Relaxed structures: Hf3TaAl2C2

In Hf3TaAl2C2, every Ta atom was replaced by Ti or Nb. Each began in the structure of Hf3TaAl2C2, and the atoms and the lattice relaxed within its symmetry.

Hf3TaAl2C2 (P3m1), relaxed in SOGGA (VASP):
{"group": "P3m1", "cell": {"a": 3.177, "c": 14.23}, "sites": [["Al", "1a", 0, 0, 0.6719], ["Al", "1b", "1/3", "2/3", 0.1657], ["C", "1c", "2/3", "1/3", 0.419], ["C", "1c", "2/3", "1/3", 0.9108], ["Hf", "1a", 0, 0, 0.0007], ["Hf", "1a", 0, 0, 0.3307], ["Hf", "1b", "1/3", "2/3", 0.5083], ["Ta", "1b", "1/3", "2/3", 0.8267]]}

Hf3TaAl2C2 (P3m1), relaxed in optB88-vdW (Quantum ESPRESSO):
{"group": "P3m1", "cell": {"a": 3.221, "c": 14.302}, "sites": [["Al", "1a", 0, 0, 0.6722], ["Al", "1b", "1/3", "2/3", 0.1656], ["C", "1c", "2/3", "1/3", 0.4189], ["C", "1c", "2/3", "1/3", 0.9107], ["Hf", "1a", 0, 0, 0.001], ["Hf", "1a", 0, 0, 0.3304], ["Hf", "1b", "1/3", "2/3", 0.5086], ["Ta", "1b", "1/3", "2/3", 0.8265]]}

Hf3TaAl2C2 (P3m1), relaxed in r2SCAN+SOC (our DFT code):
{"group": "P3m1", "cell": {"a": 3.203, "c": 14.255}, "sites": [["Al", "1a", 0, 0, 0.6721], ["Al", "1b", "1/3", "2/3", 0.1656], ["C", "1c", "2/3", "1/3", 0.4188], ["C", "1c", "2/3", "1/3", 0.9108], ["Hf", "1a", 0, 0, 0.0012], ["Hf", "1a", 0, 0, 0.3302], ["Hf", "1b", "1/3", "2/3", 0.5087], ["Ta", "1b", "1/3", "2/3", 0.8264]]}

Hf3TiAl2C2 (P3m1), relaxed in r2SCAN+SOC (our DFT code):
{"group": "P3m1", "cell": {"a": 3.216, "c": 14.183}, "sites": [["Al", "1a", 0, 0, 0.6742], ["Al", "1b", "1/3", "2/3", 0.1642], ["C", "1c", "2/3", "1/3", 0.4188], ["C", "1c", "2/3", "1/3", 0.9085], ["Hf", "1a", 0, 0, 0.3303], ["Hf", "1a", 0, 0, 0.9983], ["Hf", "1b", "1/3", "2/3", 0.5079], ["Ti", "1b", "1/3", "2/3", 0.8316]]}

Hf3TiAl2C2 (P3m1), relaxed in HSE06 (our DFT code):
{"group": "P3m1", "cell": {"a": 3.219, "c": 14.184}, "sites": [["Al", "1a", 0, 0, 0.6749], ["Al", "1b", "1/3", "2/3", 0.1641], ["C", "1c", "2/3", "1/3", 0.4189], ["C", "1c", "2/3", "1/3", 0.9074], ["Hf", "1a", 0, 0, 0.3307], ["Hf", "1a", 0, 0, 0.9978], ["Hf", "1b", "1/3", "2/3", 0.5079], ["Ti", "1b", "1/3", "2/3", 0.832]]}

Hf3NbAl2C2 (P3m1), relaxed in SOGGA (VASP):
{"group": "P3m1", "cell": {"a": 3.182, "c": 14.244}, "sites": [["Al", "1a", 0, 0, 0.6718], ["Al", "1b", "1/3", "2/3", 0.1658], ["C", "1c", "2/3", "1/3", 0.4187], ["C", "1c", "2/3", "1/3", 0.9115], ["Hf", "1a", 0, 0, 0.0004], ["Hf", "1a", 0, 0, 0.3307], ["Hf", "1b", "1/3", "2/3", 0.5078], ["Nb", "1b", "1/3", "2/3", 0.827]]}

Hf3NbAl2C2 (P3m1), relaxed in optB88-vdW (Quantum ESPRESSO):
{"group": "P3m1", "cell": {"a": 3.229, "c": 14.318}, "sites": [["Al", "1a", 0, 0, 0.6719], ["Al", "1b", "1/3", "2/3", 0.1658], ["C", "1c", "2/3", "1/3", 0.4185], ["C", "1c", "2/3", "1/3", 0.9121], ["Hf", "1a", 0, 0, 0.0008], ["Hf", "1a", 0, 0, 0.3302], ["Hf", "1b", "1/3", "2/3", 0.5079], ["Nb", "1b", "1/3", "2/3", 0.8265]]}
